Relaxed structures: amorphous B64H15Si14C7 at 2.298 g/cm³

A learned potential made each cell by melting and quenching, and DFT then relaxed it at 0 K.

A cell of the glass, at a fixed density (B73C8H17Si16), relaxed in r2SCAN+rVV10:
114
Lattice="9.9219 0 0 0 9.9219 0 0 0 9.9219" pbc="T T T"
B 7.996 6.097 0.046
B 7.043 9.405 0.025
B 6.454 1.301 0.142
B 1.152 9.213 0.089
C 6.615 6.659 0.203
B 8.049 0.757 0.551
B 9.632 6.514 0.587
C 8.902 3.481 0.67
B 2.649 8.333 0.687
Si 5.819 5.008 0.847
Si 4.445 9.241 0.822
B 1.889 3.239 0.929
B 2.933 6.323 0.884
B 9.617 8.317 1.011
B 1.381 1.612 1.142
B 6.584 7.987 1.085
H 4.525 2.336 1.399
B 1.153 5.899 1.4
B 0.232 2.988 1.549
B 8.126 8.924 1.484
B 5.37 1.443 1.601
B 1.23 8.791 1.805
Si 7.524 3.783 1.865
Si 3.593 3.922 1.856
B 4.355 5.827 1.883
B 1.138 4.356 2
B 2.032 7.277 2.002
B 7.036 1.845 2.137
B 0.348 7.262 2.136
B 8.513 0.759 2.214
B 0.147 1.381 2.332
B 5.387 8.288 2.395
B 1.553 0.515 2.57
B 4.834 0.097 2.662
B 7.119 8.021 2.727
C 4.735 6.861 3.039
B 5.85 1.346 3.243
B 8.052 9.332 3.241
H 9.806 7.13 3.291
B 2.644 3.256 3.535
Si 3.153 0.025 3.649
B 7.488 0.932 3.602
B 0.898 3.522 3.563
Si 3.091 7.277 3.618
B 6.27 9.458 3.662
Si 7.679 5.05 3.788
C 7.211 6.835 3.804
B 1.536 1.841 3.896
H 2.165 5.804 3.853
Si 6.358 3.125 4.178
B 5.727 6.674 4.225
B 2.01 4.707 4.363
Si 9.311 8.458 4.484
H 3.975 1.309 4.798
B 3.063 2.112 4.832
H 5.935 9.132 4.757
B 0.245 2.592 4.919
H 4.5 4.197 4.941
Si 8.275 2.095 4.996
B 3.368 3.825 5.026
B 8.211 6.824 5.047
B 2.998 8.51 5.095
B 0.489 4.319 5.2
B 8.958 5.256 5.4
B 1.595 1.733 5.68
C 5.174 6.579 5.694
H 4.876 5.51 5.836
Si 1.235 8.67 5.844
B 3.803 7.304 5.985
H 7.522 9.259 6.021
H 5.63 2.096 6.108
B 2.106 4.523 6.099
H 1.546 0.644 6.208
B 9.281 6.916 6.278
B 2.783 2.896 6.404
B 0.991 3.171 6.483
B 7.789 6.107 6.605
B 7.917 1.683 6.839
H 4.758 9.53 6.828
B 6.117 6.375 6.912
B 7.371 0.012 6.992
H 9.887 0.151 6.952
B 6.251 1.581 7.006
B 9.105 5.329 7.149
Si 2.465 6.258 7.185
B 0.761 7.349 7.212
B 5.604 0.059 7.531
B 8.97 0.581 7.569
C 0.289 3.171 7.911
H 6.624 7.8 7.979
B 8.936 2.229 8.11
H 6.833 3.744 8.074
H 2.606 9.288 8.093
B 7.114 2.587 8.184
Si 3.924 2.736 8.154
C 9.878 4.623 8.296
B 6.733 8.948 8.318
H 0.904 5.159 8.431
B 5.473 1.543 8.516
Si 5.207 6.389 8.749
B 8.378 9.353 8.718
Si 9.797 7.938 8.904
B 2.202 8.465 8.86
Si 1.635 2.336 8.966
B 3.104 5.524 9.146
B 9.301 0.942 9.225
B 4.487 4.434 9.174
H 7.909 5.091 9.208
B 5.516 9.889 9.237
B 3.321 7.182 9.256
B 8.234 2.285 9.694
B 2.971 3.856 9.716
B 9.134 4.784 9.704
C 0.884 0.827 9.753

A cell of the glass, at a fixed density (B73C8H17Si16), relaxed in r2SCAN+rVV10:
114
Lattice="9.9219 0 0 0 9.9219 0 0 0 9.9219" pbc="T T T"
Si 7.393 7.52 0.087
B 8.596 2.254 0.884
B 3.959 5.395 0.93
Si 8.926 0.346 1.046
B 9.633 3.58 0.974
B 6.879 4.526 0.978
B 0.895 9.451 0.993
B 4.701 6.972 1.137
B 5.485 1.755 1.236
B 6.963 2.707 1.208
Si 1.154 7.5 1.189
B 8.694 5.051 1.332
H 0.808 3.175 1.45
C 5.896 0.281 1.51
C 4.051 2.461 1.482
B 7.231 9.336 1.631
B 3.038 6.808 1.735
B 5.566 5.27 1.777
H 5.071 9.598 1.881
B 2.121 0.334 1.958
B 8.233 3.567 2.016
B 4.093 4.008 2.023
H 1.568 4.86 2.024
C 7.28 7.813 2.019
B 2.706 5.16 2.183
Si 8.951 6.82 2.189
B 2.998 1.777 2.448
B 1.318 1.901 2.426
B 0.476 0.433 2.548
B 6.636 1.332 2.454
B 5.901 7.036 2.479
B 4.186 7.788 2.71
B 3.317 9.315 3.063
C 4.953 4.17 3.467
B 5.948 5.562 3.54
B 3.331 4.52 3.62
B 3.252 6.416 3.61
B 0.226 1.742 3.69
B 2.016 2.334 3.842
Si 8.679 3.206 3.943
H 7.045 5.322 3.901
B 1.929 9.522 3.935
B 4.968 6.964 4.046
B 3.221 0.998 4.064
B 6.652 1.507 4.101
B 0.306 0.009 4.197
H 9.269 9.186 4.199
B 4.968 0.993 4.341
B 5.468 2.851 4.311
Si 9.717 6.771 4.309
C 2.271 3.754 4.556
Si 0.523 4.517 4.613
B 4.553 5.372 4.626
Si 1.912 7.608 4.612
H 6.657 8.958 4.874
H 5.145 7.644 4.996
B 7.037 2.915 5.13
B 6.314 0.121 5.187
H 7.11 6.656 5.329
B 4.285 2.052 5.446
B 2.563 2.329 5.574
B 8.232 6.805 5.65
B 7.542 1.329 5.761
Si 9.605 0.815 5.931
B 4.853 0.514 6.043
B 5.402 3.392 5.989
B 2.996 4.003 6.013
H 8.33 8.076 5.982
C 4.415 4.743 6.127
H 4.027 9.519 6.238
Si 1.047 5.73 6.444
B 1.522 1.494 6.693
B 1.866 7.711 6.773
B 6.329 0.722 6.9
B 6.736 2.508 6.851
B 8.947 6.019 6.963
H 5.523 7.819 7.015
B 5.019 1.942 7.058
H 8.549 4.822 7.127
B 8.477 7.587 7.223
Si 2.485 9.663 7.183
B 2.539 2.851 7.393
B 1.986 4.401 7.544
B 4.239 5.659 7.45
Si 0.029 9.045 7.601
B 0.162 7.026 7.695
B 3.115 7.006 7.78
H 7.509 7.881 7.838
H 6.614 9.89 7.767
B 4.932 7.235 7.864
C 3.951 2.51 8.116
B 7.378 3.235 8.248
B 8.381 4.658 8.435
Si 0.733 1.921 8.529
B 2.788 5.501 8.552
B 5.455 5.788 8.725
B 4.673 3.534 9.018
B 6.754 4.778 8.964
B 3.249 9.858 9.056
H 7.357 0.956 9.202
B 9.113 3.084 9.15
C 4.102 4.955 9.243
B 0.335 0.061 9.346
H 4.379 0.375 9.259
Si 0.973 6.142 9.262
Si 3.773 8.064 9.37
B 7.549 2.087 9.498
B 5.535 7.383 9.496
H 8.404 8.491 9.562
B 6.224 3.241 9.653
B 9.54 4.787 9.706
Si 3.308 1.875 9.753
B 7.992 5.627 9.816
B 1.892 0.534 9.91

A cell of the glass, at a fixed density (B73C8H17Si16), relaxed in r2SCAN+rVV10:
114
Lattice="9.9219 0 0 0 9.9219 0 0 0 9.9219" pbc="T T T"
B 9.431 5.682 0.104
H 3.947 5.962 0.077
H 8.382 9.388 0.221
H 2.595 1.143 0.254
B 9.608 2.114 0.401
B 2.778 3.808 0.373
B 4.221 4.934 0.618
B 0.915 8.176 0.621
B 3.159 2.111 0.7
B 0.995 6.418 0.764
H 4.913 0.403 0.935
B 6.945 3.686 0.935
B 9.365 7.21 0.947
B 4.818 1.585 1.08
Si 8.875 4.102 1.152
B 5.929 5.012 1.351
Si 6.827 6.802 1.405
B 6.367 2.249 1.633
H 7.275 1.366 1.945
B 2.386 3.072 1.897
B 2.957 4.752 1.858
C 1.834 5.925 2.102
Si 9.043 1.288 2.162
B 1.48 8.553 2.212
B 3.539 1.89 2.34
H 1.289 2.841 2.256
B 4.604 4.866 2.417
B 8.575 7.219 2.418
H 2.517 9.367 2.377
Si 4.978 7.917 2.5
B 6.11 3.747 2.563
B 5.123 2.308 2.764
H 3.089 0.992 2.962
B 3.608 3.495 3.047
C 1.99 7.188 2.988
B 3.111 8.318 3.028
Si 9.601 9.098 2.99
B 9.435 4.539 3.078
B 1.027 5.229 3.284
B 9.316 6.082 3.793
B 5.769 9.049 3.929
B 8.362 7.457 4.037
Si 9.243 2.773 4.115
Si 5.731 1.062 4.165
H 1.037 2.341 4.186
Si 4.831 5.864 4.165
Si 6.625 4.372 4.432
B 1.326 6.788 4.363
B 7.243 8.541 4.396
B 4.127 8.794 4.43
C 3.11 3.626 4.515
B 8.537 4.724 4.578
H 4.09 1.323 4.652
B 1.882 4.682 4.83
B 8.97 8.854 4.821
B 1.724 2.863 5.105
B 9.655 7.158 5.21
B 3.663 2.292 5.305
B 7.092 1.164 5.528
B 3.596 4.938 5.467
Si 5.822 7.49 5.462
H 2.051 0.356 5.708
B 8.564 2.005 5.865
Si 2.52 7.316 6.004
C 4.129 8.385 5.976
B 2.354 1.441 6.088
B 9.262 4.517 6.114
C 6.161 3.701 6.161
B 0.976 4.125 6.189
Si 8.597 9.87 6.397
B 6.983 2.466 6.538
B 4.647 3.334 6.457
B 2.222 5.262 6.623
B 1.168 2.49 6.747
H 1.598 8.75 6.667
B 6.453 0.4 6.85
B 3.877 1.782 6.894
B 6.988 4.92 6.922
B 9.605 7.109 6.935
H 4.556 0.802 7.042
B 6.73 6.624 7.014
B 5.052 9.198 7.084
B 9.643 1.759 7.193
B 3.737 4.649 7.202
C 8.419 4.527 7.456
B 1.021 8.089 7.539
B 8.34 2.934 7.551
B 1.232 6.411 7.619
B 2.417 1.985 7.754
B 2.124 3.749 7.76
B 8.153 7.174 7.847
B 9.303 8.611 7.875
B 3.804 3.037 7.998
Si 5.324 5.46 8.153
B 9.169 5.694 8.243
Si 6.89 1.644 8.433
C 5.071 8.883 8.649
B 8.942 1.846 8.758
H 8.186 0.796 8.926
Si 1.069 1.098 8.928
Si 6.196 7.401 8.892
B 0.747 8.996 9.041
B 0.972 5.599 9.103
H 4.144 8.562 9.137
C 1.629 4.174 9.2
B 1.746 7.352 9.152
H 2.926 7.401 9.166
H 5.428 9.743 9.209
B 4.293 3.078 9.606
B 8.27 6.938 9.555
B 5.71 4.236 9.721
B 9.133 8.551 9.724
B 5.98 2.537 9.905
B 0.712 3.233 9.88

A cell of the glass, at a fixed density (B73C8H17Si16), relaxed in r2SCAN+rVV10:
114
Lattice="9.9219 0 0 0 9.9219 0 0 0 9.9219" pbc="T T T"
H 4.627 1.117 0.048
B 2.436 4.382 0.216
B 6.183 4.705 0.178
Si 1.212 8.614 0.347
H 7.29 5.109 0.395
B 9.801 0.181 0.603
H 1.451 3.933 0.708
B 8.52 8.994 0.788
H 2.959 0.361 0.909
B 2.875 5.999 0.858
B 5.706 3.144 1.033
B 4.77 6.032 1.047
B 3.043 9.088 1.018
B 7.187 0.232 1.122
H 9.769 2.581 1.11
B 3.868 3.285 1.127
H 9.52 5.589 1.226
B 4.76 8.608 1.254
C 8.25 7.519 1.503
B 0.078 1.555 1.674
C 3.687 4.903 1.755
B 5.787 9.797 1.847
H 3.307 2.517 1.861
C 5.28 7.246 1.938
B 8.653 0.52 2.004
H 8.227 3.932 1.961
B 5.206 4.45 2.004
B 9.42 6.504 2.036
Si 1.457 6.65 2.093
B 6.825 7.027 2.223
Si 6.564 1.836 2.292
B 7.674 8.858 2.342
B 3.197 8.691 2.829
Si 1.507 1.552 3.043
B 8.024 4.244 3.099
B 2.844 5.27 3.095
B 7.22 5.843 3.336
B 9.254 1.563 3.373
Si 1.459 3.882 3.404
B 4.515 7.545 3.355
B 6.17 4.484 3.499
B 8.926 5.796 3.518
B 2.687 7.173 3.581
Si 4.799 9.897 3.591
B 8.732 9.544 3.709
B 2.828 0.2 3.812
B 7.019 2.994 3.967
B 7.305 8.479 4.061
B 8.688 2.936 4.174
B 9.647 4.351 4.192
B 1.919 8.597 4.265
B 0.343 9.072 4.324
C 0.105 0.657 4.361
B 3.478 6.131 4.627
B 7.936 6.731 4.619
B 5.691 8.488 4.638
B 2.877 4.505 4.704
B 8.752 8.324 4.944
B 6.318 5.621 4.967
B 5.079 6.782 4.959
H 7.382 0.564 5.076
B 5.932 3.802 5.11
B 9.409 6.127 5.17
B 2.143 7.217 5.258
Si 3.046 1.107 5.662
Si 4.065 3.313 5.666
B 9.471 3.368 5.734
B 7.416 3.024 5.82
Si 1.179 4.674 5.787
Si 0.553 1.444 6.037
C 0.836 6.5 5.956
B 7.804 5.903 6.225
B 5.655 7.797 6.182
Si 7.101 1.125 6.414
Si 3.728 7.037 6.534
Si 5.1 9.816 6.52
B 6.705 4.536 6.587
B 8.958 8.586 6.694
B 8.373 4.19 6.811
B 6.822 7.203 7.215
B 8.584 7.04 7.301
B 0.372 7.329 7.257
B 9.883 0.083 7.457
H 5.152 1.979 7.48
B 3.99 4.03 7.564
H 1.583 4.244 7.647
B 8.157 9.887 7.675
Si 3.273 9.006 7.923
H 8.621 4.065 7.971
B 5.743 4.428 8.115
B 3.783 5.773 8.054
B 1.234 8.75 8.121
B 4.953 2.856 8.259
B 2.579 4.508 8.337
C 9.383 6.595 8.621
C 6.357 7.174 8.72
H 9.324 5.514 8.764
B 9.04 0.821 8.895
H 8.925 2 8.937
H 2.563 2.218 8.91
B 0.982 7.103 8.933
Si 5.705 8.933 8.867
B 0.771 0.285 8.995
H 1.563 1.155 9.013
H 7.232 2.498 9.133
B 3.329 3.093 9.099
B 5.349 5.987 9.11
B 2.315 5.981 9.17
B 6.233 3.086 9.331
B 7.612 9.645 9.38
B 3.867 6.762 9.566
Si 7.953 7.423 9.561
C 3.977 8.381 9.677
B 4.742 2.294 9.841

A cell of the glass, at a fixed density (B71C8H17Si15), relaxed in r2SCAN+rVV10:
111
Lattice="9.7988 0 0 0 9.7988 0 0 0 9.7988" pbc="T T T"
B 4.094 0.125 0.264
B 3.458 3.158 0.325
Si 6.401 2.149 0.386
B 5.574 9.036 0.479
B 6.913 0.252 0.695
B 8.218 3.491 0.676
Si 4.575 4.701 0.831
C 9.102 8.404 0.828
B 3.985 6.577 0.887
B 0.886 8.533 0.928
B 1.886 2.85 1.043
B 7.852 5.059 0.999
C 1.049 1.523 1.068
B 1.712 0.147 1.29
H 8.882 2.888 1.446
H 1.539 5.653 1.36
B 5.476 7.54 1.379
B 3.709 1.924 1.535
B 6.565 3.962 1.499
Si 2.085 7.034 1.491
B 8.327 9.628 1.53
C 3.184 0.431 1.624
H 1.432 3.793 1.643
Si 9.476 1.278 2.235
B 6.458 9.043 2.168
Si 8.391 6.102 2.536
B 3.956 7.268 2.456
B 8.137 8.132 2.545
B 6.613 7.26 2.641
B 6.385 2.738 2.683
Si 4.096 9.157 2.69
B 4.656 2.564 2.842
B 5.437 4.159 2.779
H 2.86 4.334 3.062
B 5.233 6.535 3.323
C 5.659 9.756 3.427
H 7.812 0.871 3.466
B 7.619 2.092 3.736
B 3.809 4.079 3.746
Si 9.69 4.603 3.717
H 1.55 0.652 3.776
B 9.386 2.584 3.782
B 5.714 1.489 3.863
C 5.056 5.131 3.914
B 0.432 0.864 4.116
Si 8.691 9.277 4.149
H 1.153 5.175 4.238
H 5.87 9.125 4.298
B 4.291 2.417 4.495
H 0.945 7.771 4.729
H 3.132 2.005 4.845
H 2.8 0.032 4.978
B 8.377 2.774 5.24
B 3.192 3.396 5.308
H 3.882 7.209 5.344
H 6.025 7.734 5.292
B 7.187 1.58 5.422
B 0.155 2.05 5.381
Si 8.173 4.913 5.5
Si 5.797 4.983 5.584
B 5.553 1.899 5.658
B 9.795 0.326 5.802
B 1.438 7.923 5.816
B 7.978 0.063 5.993
B 2.516 9.25 5.98
H 1.403 5.59 6.081
B 3.174 7.527 6.244
B 6.787 3.123 6.316
Si 1.57 2.924 6.372
B 6.523 7.613 6.361
B 8.758 1.475 6.51
C 1.009 9.269 6.625
B 1.734 6.532 6.703
B 8.039 8.306 6.72
Si 5.204 0.421 6.817
Si 4.566 3.356 6.755
B 8.065 6.489 6.811
H 0.673 4.065 7.058
B 6.299 6.14 7.076
B 3.608 9.244 7.232
B 6.713 9.155 7.26
B 0.62 7.779 7.482
H 3.682 5.312 7.571
B 3.162 6.376 7.636
B 2.026 0.07 7.708
C 8.899 7.541 7.731
B 7.287 3.617 7.877
B 4.097 7.787 7.899
B 2.169 1.826 7.994
B 7.438 5.287 8.038
B 5.687 7.486 7.95
B 3.649 2.685 8.439
B 1.599 6.582 8.418
B 3.744 0.878 8.459
Si 8.975 1.408 8.528
Si 0.822 4.75 8.701
B 6.034 5.958 8.746
B 3.143 8.937 8.853
H 5.143 5.122 9.027
B 6.826 8.949 8.981
C 7.851 2.815 9.078
B 2.058 3.232 9.08
B 8.616 4.595 9.18
B 3.107 7.171 9.236
B 1.628 8.163 9.241
B 8.294 7.741 9.294
B 0.956 1.87 9.354
B 7.526 6.061 9.561
B 6.356 7.414 9.626
B 8.342 9.538 9.58
B 4.542 1.875 9.655

A cell of the glass, at a fixed density (B73C8H17Si16), relaxed in r2SCAN+rVV10:
114
Lattice="9.9219 0 0 0 9.9219 0 0 0 9.9219" pbc="T T T"
H 8.439 4.967 0.061
Si 4.386 4.242 0.415
B 2.328 0.633 0.72
B 0.499 0.916 0.915
Si 3.533 7.604 0.889
H 6.672 0.432 1.007
H 6.477 5.616 0.98
B 1.646 8.345 0.957
H 8.33 3.807 1.133
Si 9.742 6.943 1.278
Si 7.168 1.781 1.499
B 0.982 3.846 1.524
B 6.474 8.115 1.526
C 1.446 9.701 1.646
B 0.351 2.252 1.937
H 2.87 2.269 1.907
B 6.507 6.425 1.858
B 9.114 3.718 2.017
Si 5.159 2.83 2.08
B 7.937 7.437 2.07
B 0.212 5.207 2.203
B 5.045 7.42 2.197
H 8.342 9.742 2.237
H 2.701 5.508 2.41
H 4.962 0.025 2.545
B 1.967 2.83 2.5
B 7.543 8.997 2.702
B 8.777 2.124 2.79
B 1.859 4.765 2.808
B 5.619 9.024 2.942
B 8.766 4.997 3.21
B 7.546 6.155 3.197
Si 1.003 9.436 3.349
B 0.252 1.325 3.604
B 5.725 6.086 3.576
B 8.282 3.45 3.782
H 7.06 3.498 3.842
B 4.609 7.618 3.757
B 2.505 3.579 3.944
Si 5.346 4.099 4.01
B 0.35 5.607 3.954
B 8.047 7.801 3.966
B 1.84 2.015 4.105
H 3.696 3.539 4.13
H 2.779 1.295 4.235
H 2.494 9.525 4.222
B 6.982 9.502 4.215
Si 0.143 7.534 4.468
B 8.781 1.846 4.551
B 1.867 4.963 4.604
Si 2.863 8.057 4.695
B 7.134 6.466 4.822
B 5.448 8.786 4.754
B 8.903 4.642 4.913
C 7.585 0.893 5.073
H 2.668 5.693 5.119
B 5.515 7.08 5.112
B 0.529 1.727 5.248
B 1.582 3.312 5.418
C 0.512 4.711 5.416
B 6.859 8.08 5.412
H 4.756 9.496 5.415
H 4.214 1.374 5.786
B 9.739 3.183 5.842
C 7.884 5.443 5.818
B 5.615 3.519 5.933
H 4.867 6.595 5.977
B 6.757 1.841 6.13
B 7.82 0.117 6.438
B 5.043 1.9 6.457
B 0.225 7.351 6.494
B 0.683 0.693 6.63
B 6.988 4.376 6.554
B 0.473 5.599 6.745
C 7.404 8.581 6.761
B 8.795 6.21 6.866
Si 3.071 8.148 7.053
Si 2.506 3.333 7.216
B 7.894 2.983 7.337
B 4.469 3.371 7.259
B 0.376 8.912 7.255
C 9.451 3.151 7.404
B 5.555 4.7 7.438
B 1.714 6.63 7.402
B 8.558 7.807 7.449
B 6.038 0.806 7.505
B 7.599 1.392 7.595
B 1.947 9.726 7.562
B 9.108 0.427 7.695
B 1.885 1.485 7.704
B 6.156 9.054 7.653
B 0.233 1.776 7.977
B 9.598 4.619 8.004
B 1.427 4.986 7.992
B 4.754 8.207 8.206
B 7.079 4.28 8.293
Si 4.626 6.247 8.287
Si 4.568 1.794 8.529
B 8.061 6.617 8.577
B 9.312 8.734 8.734
B 5.42 3.648 8.791
C 8.356 5.142 8.907
B 1.015 9.077 8.94
H 7.078 7.13 9.03
B 1.876 6.231 9.082
B 1.37 0.838 9.194
Si 6.932 2.345 9.181
B 9.633 0.389 9.403
B 0.835 7.529 9.628
C 4.178 8.916 9.596
Si 6.096 8.888 9.659
B 3.769 0.44 9.819
Si 2.036 4.264 9.752
B 3.421 5.898 9.829
